Relaxed crystal structures

AgWO4 (P-1), relaxed in r2SCAN+U:
{"group": "P-1", "cell": {"a": 5.046, "b": 6.183, "c": 4.992, "alpha": 90.31, "beta": 92.9, "gamma": 80.86}, "sites": [["Ag", "2i", 0.5034, 0.6671, 0.2601], ["W", "2i", 0.0167, 0.1658, 0.2465], ["O", "2i", 0.2239, 0.3398, 0.4027], ["O", "2i", 0.1995, 0.8903, 0.4421], ["O", "2i", 0.7415, 0.37, 0.0998], ["O", "2i", 0.7967, 0.9216, 0.0477]]}

MnW7O24 (P-1), relaxed in r2SCAN+U:
{"group": "P-1", "cell": {"a": 7.331, "b": 15.051, "c": 7.606, "alpha": 89.68, "beta": 91.15, "gamma": 90.21}, "sites": [["Mn", "2i", 0.7494, 0.2448, 0.7584], ["W", "2i", 0.7523, 0.7353, 0.7768], ["W", "2i", 0.2495, 0.0129, 0.2836], ["W", "2i", 0.2513, 0.5149, 0.2814], ["W", "2i", 0.2515, 0.0154, 0.7787], ["W", "2i", 0.2481, 0.5149, 0.7774], ["W", "2i", 0.7489, 0.2342, 0.2791], ["W", "2i", 0.7492, 0.7349, 0.272], ["O", "2i", 0.0025, 0.0109, 0.2087], ["O", "2i", -0.0001, 0.5161, 0.2109], ["O", "2i", 0.4981, 0.2338, 0.7367], ["O", "2i", 0.4955, 0.7319, 0.736], ["O", "2i", 0.996, 0.2333, 0.2222], ["O", "2i", -0.0007, 0.7385, 0.2279], ["O", "2i", 0.5044, 0.0197, 0.7171], ["O", "2i", 0.5008, 0.516, 0.7155], ["O", "2i", 0.2791, 0.1294, 0.2954], ["O", "2i", 0.2775, 0.6319, 0.2952], ["O", "2i", 0.7685, 0.1242, 0.7986], ["O", "2i", 0.7815, 0.619, 0.7923], ["O", "2i", 0.2175, 0.128, 0.7194], ["O", "2i", 0.2115, 0.6298, 0.72], ["O", "2i", 0.7104, 0.1196, 0.2219], ["O", "2i", 0.7146, 0.6194, 0.2208], ["O", "2i", 0.2893, 0.0243, 0.0073], ["O", "2i", 0.2885, 0.525, 0.0059], ["O", "2i", 0.7716, 0.2243, 0.5089], ["O", "2i", 0.7714, 0.7272, 0.5079], ["O", "2i", 0.2699, 0.2373, 0.9987], ["O", "2i", 0.266, 0.7316, 0.0061], ["O", "2i", 0.7892, 0.0129, 0.4928], ["O", "2i", 0.7886, 0.5114, 0.4955]]}

GeW19O60 (P1), relaxed in r2SCAN+U:
{"group": "P1", "cell": {"a": 11.746, "b": 11.743, "c": 7.714, "alpha": 89.52, "beta": 88.98, "gamma": 89.08}, "sites": [["Ge", "1a", 0.0024, -0.0041, 0.7553], ["W", "1a", 0.297, 0.9116, 0.72], ["W", "1a", 0.6006, 0.8105, 0.7805], ["W", "1a", 0.9004, 0.7117, 0.7215], ["W", "1a", 0.2028, 0.6101, 0.7815], ["W", "1a", 0.5023, 0.5102, 0.7188], ["W", "1a", 0.8045, 0.408, 0.7803], ["W", "1a", 0.1044, 0.3102, 0.7194], ["W", "1a", 0.4105, 0.2048, 0.7805], ["W", "1a", 0.7135, 0.1067, 0.7205], ["W", "1a", 0.0023, 0.0074, 0.2804], ["W", "1a", 0.305, 0.9065, 0.2164], ["W", "1a", 0.6015, 0.8066, 0.2834], ["W", "1a", 0.9035, 0.7069, 0.2182], ["W", "1a", 0.1992, 0.607, 0.2845], ["W", "1a", 0.5019, 0.508, 0.2157], ["W", "1a", 0.7981, 0.407, 0.2837], ["W", "1a", 0.1014, 0.3089, 0.2168], ["W", "1a", 0.398, 0.2078, 0.2833], ["W", "1a", 0.7021, 0.1079, 0.2163], ["O", "1a", 0.1572, 0.9696, 0.2162], ["O", "1a", 0.0316, 0.158, 0.2834], ["O", "1a", 0.0119, 0.9766, 0.5059], ["O", "1a", 0.4433, 0.8278, 0.2813], ["O", "1a", 0.3734, 0.0436, 0.2178], ["O", "1a", 0.288, 0.9278, 0.494], ["O", "1a", 0.7573, 0.7692, 0.2181], ["O", "1a", 0.6327, 0.9572, 0.2826], ["O", "1a", 0.6154, 0.7761, 0.505], ["O", "1a", 0.0425, 0.6257, 0.2835], ["O", "1a", 0.975, 0.8412, 0.2251], ["O", "1a", 0.8865, 0.7241, 0.4957], ["O", "1a", 0.3569, 0.5699, 0.2171], ["O", "1a", 0.2307, 0.7578, 0.2821], ["O", "1a", 0.2156, 0.5765, 0.5058], ["O", "1a", 0.6418, 0.4273, 0.2818], ["O", "1a", 0.5734, 0.6439, 0.2179], ["O", "1a", 0.4877, 0.5275, 0.4939], ["O", "1a", 0.9565, 0.37, 0.2184], ["O", "1a", 0.8301, 0.557, 0.2812], ["O", "1a", 0.8144, 0.3758, 0.505], ["O", "1a", 0.2425, 0.2276, 0.2797], ["O", "1a", 0.1741, 0.4443, 0.2182], ["O", "1a", 0.0895, 0.329, 0.4942], ["O", "1a", 0.5579, 0.1693, 0.2248], ["O", "1a", 0.4305, 0.3578, 0.2817], ["O", "1a", 0.413, 0.1762, 0.5048], ["O", "1a", 0.8467, 0.0262, 0.2624], ["O", "1a", 0.7738, 0.2435, 0.2183], ["O", "1a", 0.7, 0.1213, 0.4939], ["O", "1a", 0.1451, 0.939, 0.779], ["O", "1a", 0.0622, 0.1436, 0.7175], ["O", "1a", 0.9973, 0.0204, 1.0001], ["O", "1a", 0.4566, 0.8661, 0.7191], ["O", "1a", 0.3381, 0.0558, 0.7783], ["O", "1a", 0.3143, 0.876, 0.9944], ["O", "1a", 0.7442, 0.7308, 0.7819], ["O", "1a", 0.6714, 0.9449, 0.7244], ["O", "1a", 0.5865, 0.8271, 0.0059], ["O", "1a", 0.0556, 0.6645, 0.7194], ["O", "1a", 0.9335, 0.8574, 0.7743], ["O", "1a", 0.9151, 0.6769, 0.9956], ["O", "1a", 0.3445, 0.5338, 0.7822], ["O", "1a", 0.2663, 0.7471, 0.7235], ["O", "1a", 0.186, 0.6273, 0.0062], ["O", "1a", 0.6553, 0.4643, 0.7185], ["O", "1a", 0.5333, 0.6567, 0.7773], ["O", "1a", 0.5143, 0.4756, 0.9943], ["O", "1a", 0.9449, 0.3276, 0.7803], ["O", "1a", 0.8683, 0.5434, 0.7249], ["O", "1a", 0.7871, 0.4247, 0.0053], ["O", "1a", 0.2525, 0.257, 0.7205], ["O", "1a", 0.1341, 0.4561, 0.7782], ["O", "1a", 0.1134, 0.2771, 0.9955], ["O", "1a", 0.5491, 0.1328, 0.7745], ["O", "1a", 0.4625, 0.3459, 0.7204], ["O", "1a", 0.392, 0.2247, 0.0053], ["O", "1a", 0.8647, 0.0686, 0.7311], ["O", "1a", 0.7335, 0.256, 0.7757], ["O", "1a", 0.7106, 0.0776, 0.9936]]}

PtW7O24 (P-1), relaxed in r2SCAN+U:
{"group": "P-1", "cell": {"a": 7.321, "b": 14.9, "c": 7.567, "alpha": 88.5, "beta": 91.89, "gamma": 91.36}, "sites": [["Pt", "2i", 0.7507, 0.2423, 0.7634], ["W", "2i", 0.753, 0.7384, 0.7789], ["W", "2i", 0.2574, 0.0101, 0.2829], ["W", "2i", 0.2585, 0.5103, 0.2821], ["W", "2i", 0.2432, 0.014, 0.7784], ["W", "2i", 0.2426, 0.5129, 0.7778], ["W", "2i", 0.7451, 0.2348, 0.2757], ["W", "2i", 0.7434, 0.7353, 0.2755], ["O", "2i", 0.0027, 0.0192, 0.2093], ["O", "2i", 0.0015, 0.519, 0.2066], ["O", "2i", 0.4897, 0.2263, 0.7999], ["O", "2i", 0.4966, 0.7304, 0.7927], ["O", "2i", 0.9996, 0.23, 0.2857], ["O", "2i", -0.0045, 0.7301, 0.2923], ["O", "2i", 0.5006, 0.0223, 0.7144], ["O", "2i", 0.5, 0.5208, 0.7092], ["O", "2i", 0.2918, 0.1287, 0.2957], ["O", "2i", 0.2945, 0.6296, 0.2931], ["O", "2i", 0.7979, 0.1206, 0.8142], ["O", "2i", 0.79, 0.6202, 0.7906], ["O", "2i", 0.2062, 0.1276, 0.7105], ["O", "2i", 0.2115, 0.6299, 0.7126], ["O", "2i", 0.7077, 0.1207, 0.209], ["O", "2i", 0.7058, 0.619, 0.2156], ["O", "2i", 0.2903, 0.0265, 0.0066], ["O", "2i", 0.2932, 0.5252, 0.0057], ["O", "2i", 0.7067, 0.2193, 0.5064], ["O", "2i", 0.7052, 0.7255, 0.5071], ["O", "2i", 0.2072, 0.235, 0.9969], ["O", "2i", 0.2008, 0.727, -0.0023], ["O", "2i", 0.7882, 0.018, 0.4939], ["O", "2i", 0.7929, 0.5143, 0.4946]]}

W7SbO24 (P-1), relaxed in r2SCAN+U:
{"group": "P-1", "cell": {"a": 7.573, "b": 15.021, "c": 7.579, "alpha": 89.81, "beta": 90.21, "gamma": 90.99}, "sites": [["Sb", "2i", 0.7517, 0.2481, 0.7536], ["W", "2i", 0.735, 0.7493, 0.7784], ["W", "2i", 0.2655, -0.0003, 0.2778], ["W", "2i", 0.2657, 0.5005, 0.279], ["W", "2i", 0.2351, 0.009, 0.7763], ["W", "2i", 0.2342, 0.5087, 0.7763], ["W", "2i", 0.7678, 0.2417, 0.2532], ["W", "2i", 0.7454, 0.7407, 0.2757], ["O", "2i", 0.0021, 0.0032, 0.2141], ["O", "2i", 0.0032, 0.5009, 0.2144], ["O", "2i", 0.4952, 0.2457, 0.778], ["O", "2i", 0.497, 0.7481, 0.7797], ["O", "2i", 1.0057, 0.2463, 0.2779], ["O", "2i", -0.0075, 0.7471, 0.2796], ["O", "2i", 0.4959, 0.0008, 0.7137], ["O", "2i", 0.4967, 0.5049, 0.715], ["O", "2i", 0.2535, 0.1263, 0.2837], ["O", "2i", 0.2549, 0.6227, 0.2873], ["O", "2i", 0.7568, 0.1195, 0.79], ["O", "2i", 0.7553, 0.6247, 0.7858], ["O", "2i", 0.2445, 0.126, 0.7121], ["O", "2i", 0.2437, 0.6259, 0.7158], ["O", "2i", 0.7451, 0.1219, 0.2155], ["O", "2i", 0.7411, 0.6223, 0.2173], ["O", "2i", 0.2844, 0.0221, 0.0033], ["O", "2i", 0.2831, 0.5182, 0.0042], ["O", "2i", 0.725, 0.231, 0.4956], ["O", "2i", 0.7183, 0.7297, 0.5069], ["O", "2i", 0.2246, 0.2327, 0.994], ["O", "2i", 0.22, 0.7331, -0.0081], ["O", "2i", 0.7831, 0.016, 0.4958], ["O", "2i", 0.7828, 0.5189, 0.4949]]}

W7PoO24 (P-1), relaxed in r2SCAN+U:
{"group": "P-1", "cell": {"a": 7.488, "b": 14.887, "c": 7.552, "alpha": 88.48, "beta": 91.58, "gamma": 91.51}, "sites": [["Po", "2i", 0.7484, 0.2462, 0.7557], ["W", "2i", 0.7342, 0.7472, 0.7805], ["W", "2i", 0.2687, 0.0022, 0.2786], ["W", "2i", 0.2685, 0.4977, 0.2787], ["W", "2i", 0.23, 0.011, 0.7754], ["W", "2i", 0.2302, 0.5096, 0.7743], ["W", "2i", 0.7693, 0.238, 0.2544], ["W", "2i", 0.7445, 0.7378, 0.2757], ["O", "2i", 0.0023, 0.0209, 0.2148], ["O", "2i", 0.0046, 0.5189, 0.2163], ["O", "2i", 0.4861, 0.2226, 0.8048], ["O", "2i", 0.4984, 0.7318, 0.7968], ["O", "2i", 1.0045, 0.229, 0.2949], ["O", "2i", -0.0074, 0.7245, 0.3028], ["O", "2i", 0.4969, 0.0193, 0.7151], ["O", "2i", 0.4965, 0.5226, 0.716], ["O", "2i", 0.2872, 0.1267, 0.2875], ["O", "2i", 0.3026, 0.6221, 0.2971], ["O", "2i", 0.8065, 0.1164, 0.8017], ["O", "2i", 0.7888, 0.625, 0.7846], ["O", "2i", 0.2054, 0.1274, 0.7105], ["O", "2i", 0.2106, 0.6266, 0.7105], ["O", "2i", 0.7138, 0.1229, 0.205], ["O", "2i", 0.7064, 0.6221, 0.2147], ["O", "2i", 0.2844, 0.0245, 0.0035], ["O", "2i", 0.2812, 0.5196, 0.0046], ["O", "2i", 0.6986, 0.2248, 0.4914], ["O", "2i", 0.7009, 0.7289, 0.5045], ["O", "2i", 0.2048, 0.2331, 0.9951], ["O", "2i", 0.1991, 0.7236, -0.0117], ["O", "2i", 0.7794, 0.0181, 0.494], ["O", "2i", 0.7816, 0.5205, 0.4939]]}

W9PoO30 (P-1), relaxed in r2SCAN+U:
{"group": "P-1", "cell": {"a": 7.483, "b": 18.828, "c": 7.591, "alpha": 88.98, "beta": 91.45, "gamma": 79.84}, "sites": [["Po", "2i", 0.6532, 0.1967, 0.7543], ["W", "2i", 0.2382, -0.0047, 0.7809], ["W", "2i", 0.0386, 0.3946, 0.7813], ["W", "2i", 0.4384, 0.5977, 0.7795], ["W", "2i", 0.8363, 0.7955, 0.7833], ["W", "2i", 0.7334, -0.0025, 0.7194], ["W", "2i", 0.155, 0.1954, 0.7188], ["W", "2i", 0.5318, 0.402, 0.7199], ["W", "2i", 0.934, 0.5973, 0.7183], ["W", "2i", 0.3281, 0.7972, 0.742], ["O", "2i", 0.489, 0.0156, 0.7165], ["O", "2i", 0.8987, 0.2218, 0.6986], ["O", "2i", 0.2871, 0.4178, 0.7186], ["O", "2i", 0.6886, 0.6149, 0.714], ["O", "2i", 0.0871, 0.8145, 0.7058], ["O", "2i", 0.0069, 0.9825, 0.7827], ["O", "2i", 0.4, 0.1796, 0.806], ["O", "2i", 0.8033, 0.3844, 0.7831], ["O", "2i", 0.2057, 0.5857, 0.7824], ["O", "2i", 0.6055, 0.7846, 0.7969], ["O", "2i", 0.158, 0.0989, 0.7086], ["O", "2i", 0.5467, 0.3025, 0.7028], ["O", "2i", 0.9622, 0.4995, 0.7156], ["O", "2i", 0.3648, 0.699, 0.7065], ["O", "2i", 0.7636, 0.8988, 0.7141], ["O", "2i", 0.7621, 0.093, 0.8025], ["O", "2i", 0.1406, 0.2996, 0.7853], ["O", "2i", 0.5387, 0.4995, 0.7917], ["O", "2i", 0.9372, 0.6993, 0.7817], ["O", "2i", 0.3375, 0.8988, 0.7943], ["O", "2i", 0.2738, 0.0174, 0.003], ["O", "2i", 0.6905, 0.2203, 0.0112], ["O", "2i", 0.074, 0.4132, 0.0065], ["O", "2i", 0.4749, 0.616, 0.0038], ["O", "2i", 0.8866, 0.8138, 0.0055], ["O", "2i", 0.2291, 0.9847, 0.5056], ["O", "2i", 0.6111, 0.1795, 0.4898], ["O", "2i", 0.0256, 0.3862, 0.5067], ["O", "2i", 0.4284, 0.5814, 0.5045], ["O", "2i", 0.8064, 0.7862, 0.5041]]}

W9PoO30 (P1), relaxed in r2SCAN+U:
{"group": "P1", "cell": {"a": 7.445, "b": 18.759, "c": 7.675, "alpha": 88.95, "beta": 91.38, "gamma": 79.89}, "sites": [["Po", "1a", 0.6534, 0.1968, 0.7559], ["Po", "1a", 0.6528, 0.2013, 0.2561], ["W", "1a", 0.2429, 0.9968, 0.7804], ["W", "1a", 0.0403, 0.3962, 0.7852], ["W", "1a", 0.4403, 0.599, 0.7859], ["W", "1a", 0.8437, 0.7965, 0.7843], ["W", "1a", 0.7394, 0.9981, 0.7132], ["W", "1a", 0.1562, 0.1974, 0.716], ["W", "1a", 0.5343, 0.4027, 0.7192], ["W", "1a", 0.9371, 0.5985, 0.7174], ["W", "1a", 0.3393, 0.7999, 0.716], ["W", "1a", 0.3586, 0.8029, 0.2161], ["W", "1a", 0.7643, -0.0015, 0.2136], ["W", "1a", 0.9583, 0.6017, 0.2177], ["W", "1a", 0.5568, 0.4032, 0.22], ["W", "1a", 0.1428, 0.2025, 0.2144], ["W", "1a", 0.2665, 0.0012, 0.2805], ["W", "1a", 0.8636, 0.7983, 0.2841], ["W", "1a", 0.4616, 0.6008, 0.2861], ["W", "1a", 0.0589, 0.4008, 0.2853], ["O", "1a", 0.4929, 0.0164, 0.715], ["O", "1a", 0.8993, 0.2209, 0.6913], ["O", "1a", 0.2864, 0.4182, 0.7223], ["O", "1a", 0.6896, 0.616, 0.7174], ["O", "1a", 0.0921, 0.8155, 0.7157], ["O", "1a", 0.0111, 0.9817, 0.7798], ["O", "1a", 0.3992, 0.1802, 0.8129], ["O", "1a", 0.8027, 0.3847, 0.7834], ["O", "1a", 0.2057, 0.5857, 0.7861], ["O", "1a", 0.6076, 0.785, 0.7845], ["O", "1a", 0.1621, 0.099, 0.7128], ["O", "1a", 0.5462, 0.303, 0.7023], ["O", "1a", 0.9622, 0.4997, 0.7171], ["O", "1a", 0.3656, 0.6999, 0.7155], ["O", "1a", 0.7668, 0.8986, 0.7102], ["O", "1a", 0.7662, 0.0924, 0.8034], ["O", "1a", 0.1405, 0.2997, 0.7849], ["O", "1a", 0.5399, 0.5003, 0.792], ["O", "1a", 0.941, 0.6991, 0.7866], ["O", "1a", 0.3455, 0.8993, 0.7817], ["O", "1a", 0.2777, 0.0131, 0.0029], ["O", "1a", 0.706, 0.2267, 0.0034], ["O", "1a", 0.072, 0.4128, 0.0079], ["O", "1a", 0.476, 0.6154, 0.0075], ["O", "1a", 0.8782, 0.814, 0.006], ["O", "1a", 0.2289, 0.9865, 0.5031], ["O", "1a", 0.5982, 0.1716, 0.5031], ["O", "1a", 0.0235, 0.3859, 0.508], ["O", "1a", 0.4246, 0.5851, 0.5082], ["O", "1a", 0.8268, 0.7834, 0.506], ["O", "1a", 0.5128, 0.9823, 0.2814], ["O", "1a", 0.1105, 0.7837, 0.2843], ["O", "1a", 0.7089, 0.5843, 0.2861], ["O", "1a", 0.3057, 0.3846, 0.2843], ["O", "1a", 0.9256, 0.1765, 0.3079], ["O", "1a", 0.9966, 0.0141, 0.2147], ["O", "1a", 0.595, 0.8142, 0.2161], ["O", "1a", 0.1928, 0.6147, 0.2171], ["O", "1a", 0.7914, 0.4174, 0.2175], ["O", "1a", 0.3801, 0.2209, 0.1956], ["O", "1a", 0.8375, 0.8989, 0.2878], ["O", "1a", 0.4338, 0.7002, 0.2861], ["O", "1a", 0.0347, 0.5005, 0.2867], ["O", "1a", 0.6421, 0.3059, 0.3141], ["O", "1a", 0.244, 0.1004, 0.2782], ["O", "1a", 0.2608, 0.9003, 0.215], ["O", "1a", 0.859, 0.7, 0.2149], ["O", "1a", 0.4569, 0.5013, 0.2152], ["O", "1a", 0.0509, 0.3003, 0.22], ["O", "1a", 0.6502, 0.0963, 0.1929], ["O", "1a", 0.7307, 0.9793, 0.9935], ["O", "1a", 0.3239, 0.7863, 0.9939], ["O", "1a", 0.9224, 0.5855, 0.9957], ["O", "1a", 0.5231, 0.3848, 0.9991], ["O", "1a", 0.1036, 0.1867, 0.9938], ["O", "1a", 0.7752, 0.0148, 0.4913], ["O", "1a", 0.3763, 0.8145, 0.4937], ["O", "1a", 0.9745, 0.6145, 0.4955], ["O", "1a", 0.5679, 0.4206, 0.4981], ["O", "1a", 0.198, 0.2135, 0.4969]]}

W9PoO30 (P-1), relaxed in r2SCAN+U:
{"group": "P-1", "cell": {"a": 7.438, "b": 18.7, "c": 7.832, "alpha": 90.48, "beta": 92.15, "gamma": 78.4}, "sites": [["Po", "2i", 0.653, 0.2045, 0.8266], ["W", "2i", 0.2422, 0.9999, 0.781], ["W", "2i", 0.0752, 0.4005, 0.7832], ["W", "2i", 0.4367, 0.6001, 0.7848], ["W", "2i", 0.8208, 0.7997, 0.794], ["W", "2i", 0.7418, 1.002, 0.7198], ["W", "2i", 0.1516, 0.199, 0.7039], ["W", "2i", 0.569, 0.4006, 0.7122], ["W", "2i", 0.9304, 0.6013, 0.7152], ["W", "2i", 0.3118, 0.8046, 0.7026], ["O", "2i", 0.4923, 0.0137, 0.7339], ["O", "2i", 0.9041, 0.224, 0.7616], ["O", "2i", 0.2992, 0.422, 0.7404], ["O", "2i", 0.679, 0.6189, 0.7289], ["O", "2i", 0.105, 0.8115, 0.8199], ["O", "2i", 0.0128, 0.9801, 0.7629], ["O", "2i", 0.402, 0.1805, 0.7381], ["O", "2i", 0.8146, 0.3872, 0.7636], ["O", "2i", 0.1992, 0.5888, 0.7658], ["O", "2i", 0.5868, 0.7848, 0.7616], ["O", "2i", 0.1549, 0.0985, 0.7089], ["O", "2i", 0.5538, 0.3049, 0.6965], ["O", "2i", 0.96, 0.5011, 0.7204], ["O", "2i", 0.3509, 0.7047, 0.6985], ["O", "2i", 0.7721, 0.8976, 0.7206], ["O", "2i", 0.7582, 0.0928, 0.8099], ["O", "2i", 0.1532, 0.3013, 0.7722], ["O", "2i", 0.5381, 0.5029, 0.7987], ["O", "2i", 0.9294, 0.7006, 0.7873], ["O", "2i", 0.346, 0.8966, 0.7909], ["O", "2i", 0.2577, 0.018, -0.0012], ["O", "2i", 0.8389, 0.1556, 0.4839], ["O", "2i", 0.0733, 0.412, 0.0052], ["O", "2i", 0.4454, 0.6237, 0.0022], ["O", "2i", 0.8186, 0.8141, 0.0136], ["O", "2i", 0.2465, 0.9841, 0.5], ["O", "2i", 0.6491, 0.1724, 0.5404], ["O", "2i", 0.0522, 0.3873, 0.5046], ["O", "2i", 0.4329, 0.5801, 0.506], ["O", "2i", 0.8619, 0.7864, 0.5188]]}
